Relaxed crystal structures

Pt2CuIn (P4/mmm), relaxed in HSE06:
{"group": "P4/mmm", "cell": {"a": 4.047, "c": 3.777}, "sites": [["In", "1a", 0, 0, 0], ["Cu", "1c", 0.5, 0.5, 0], ["Pt", "2e", 0, 0.5, 0.5]]}

Cu2TiIn (Fm-3m), relaxed in HSE06:
{"group": "Fm-3m", "cell": {"a": 6.222}, "sites": [["In", "4a", 0, 0, 0], ["Ti", "4b", 0.5, 0.5, 0.5], ["Cu", "8c", 0.25, 0.25, 0.25]]}

TiCuAuIn (I-4m2), relaxed in HSE06:
{"group": "I-4m2", "cell": {"a": 4.499, "c": 6.68}, "sites": [["Ti", "2a", 0, 0, 0], ["Cu", "2c", 0, 0.5, 0.25], ["Au", "2d", 0, 0.5, 0.75], ["In", "2b", 0, 0, 0.5]]}

TiCuAuIn (F-43m), no spin, relaxed in HSE06:
{"group": "F-43m", "cell": {"a": 6.435}, "sites": [["Ti", "4a", 0, 0, 0], ["Cu", "4c", 0.25, 0.25, 0.25], ["Au", "4d", 0.75, 0.75, 0.75], ["In", "4b", 0.5, 0.5, 0.5]]}

Ti2CuAu3In2 (P-4m2), relaxed in HSE06:
{"group": "P-4m2", "cell": {"a": 4.561, "c": 6.773}, "sites": [["Cu", "1a", 0, 0, 0], ["Au", "1b", 0.5, 0.5, 0], ["Au", "1c", 0.5, 0.5, 0.5], ["Au", "1d", 0, 0, 0.5], ["Ti", "2g", 0, 0.5, 0.2463], ["In", "2g", 0, 0.5, 0.7587]]}

Zr2CuAu3In2 (P-4m2), relaxed in HSE06:
{"group": "P-4m2", "cell": {"a": 4.757, "c": 6.622}, "sites": [["Cu", "1a", 0, 0, 0], ["Au", "1b", 0.5, 0.5, 0], ["Au", "1c", 0.5, 0.5, 0.5], ["Au", "1d", 0, 0, 0.5], ["Zr", "2g", 0, 0.5, 0.2471], ["In", "2g", 0, 0.5, 0.7577]]}

TiPd2CuIn2 (P-3m1), relaxed in HSE06:
{"group": "P-3m1", "cell": {"a": 4.543, "c": 5.581}, "sites": [["Ti", "1a", 0, 0, 0], ["Cu", "1b", 0, 0, 0.5], ["Pd", "2d", "1/3", "2/3", 0.1551], ["In", "2d", "1/3", "2/3", 0.6625]]}

NbCuAu7In (Cm), relaxed in HSE06:
{"group": "Cm", "cell": {"a": 9.113, "b": 4.055, "c": 9.365, "beta": 88.98}, "sites": [["Nb", "2a", 0, 0, 0], ["Au", "2a", 0.7012, 0, 0.0987], ["Au", "2a", 0.3981, 0, 0.1985], ["Au", "2a", 0.0927, 0, 0.2957], ["Cu", "2a", 0.7972, 0, 0.3904], ["In", "2a", 0.5052, 0, 0.4958], ["Au", "2a", 0.2101, 0, 0.5818], ["Au", "2a", 0.9059, 0, 0.6984], ["Au", "2a", 0.6, 0, 0.8029], ["Au", "2a", 0.3, 0, 0.9005]]}

NbCu2Au15In2 (C2/m), relaxed in HSE06:
{"group": "I2/m", "cell": {"a": 9.179, "b": 8.399, "c": 9.002, "beta": 89.08}, "sites": [["Nb", "2a", 0, 0, 0], ["Cu", "4i", 0.3985, 0, 0.2005], ["In", "4i", 0.8021, 0, 0.3991], ["Au", "2b", 0, 0.5, 0], ["Au", "4i", 0.1062, 0, 0.2966], ["Au", "4i", 0.2985, 0, 0.9005], ["Au", "4h", 0.5, 0.2343, 0], ["Au", "8j", 0.2008, 0.2474, 0.1001], ["Au", "8j", 0.9058, 0.2503, 0.1983]]}

NbCu2Au15In2 (C2/m), relaxed in HSE06:
{"group": "I2/m", "cell": {"a": 9.164, "b": 8.234, "c": 9.183, "beta": 90.73}, "sites": [["Nb", "2a", 0, 0, 0], ["Cu", "4i", 0.3951, 0, 0.2105], ["Au", "4i", 0.7968, 0, 0.3983], ["Au", "2b", 0, 0.5, 0], ["Au", "4i", 0.1064, 0, 0.2964], ["Au", "4i", 0.3022, 0, 0.9031], ["In", "4h", 0.5, 0.247, 0], ["Au", "8j", 0.201, 0.2459, 0.098], ["Au", "8j", 0.9081, 0.2517, 0.2007]]}

NbCu2Au15In2 (Pm), relaxed in HSE06:
{"group": "Pm", "cell": {"a": 7.591, "b": 4.776, "c": 10.488, "beta": 114.17}, "sites": [["Nb", "1a", -0.004, 0, -0.0034], ["Au", "1a", 0.6989, 0, 0.0934], ["Au", "1a", 0.3918, 0, 0.1925], ["Au", "1a", 0.0926, 0, 0.2921], ["Au", "1a", 0.7957, 0, 0.4029], ["In", "1a", 0.5, 0, 0.5003], ["Au", "1a", 0.1984, 0, 0.5996], ["Au", "1a", 0.8982, 0, 0.7], ["Au", "1a", 0.6039, 0, 0.8033], ["Au", "1a", 0.3012, 0, 0.8985], ["Au", "1b", 0.932, 0.5, 0.1239], ["In", "1b", 0.6375, 0.5, 0.2295], ["Au", "1b", 0.3481, 0.5, 0.3429], ["Au", "1b", 0.0302, 0.5, 0.4365], ["Cu", "1b", 0.7506, 0.5, 0.5424], ["Au", "1b", 0.4498, 0.5, 0.636], ["Au", "1b", 0.1466, 0.5, 0.7342], ["Au", "1b", 0.8425, 0.5, 0.8363], ["Cu", "1b", 0.5316, 0.5, 0.922], ["Au", "1b", 0.2333, 0.5, 0.0305]]}
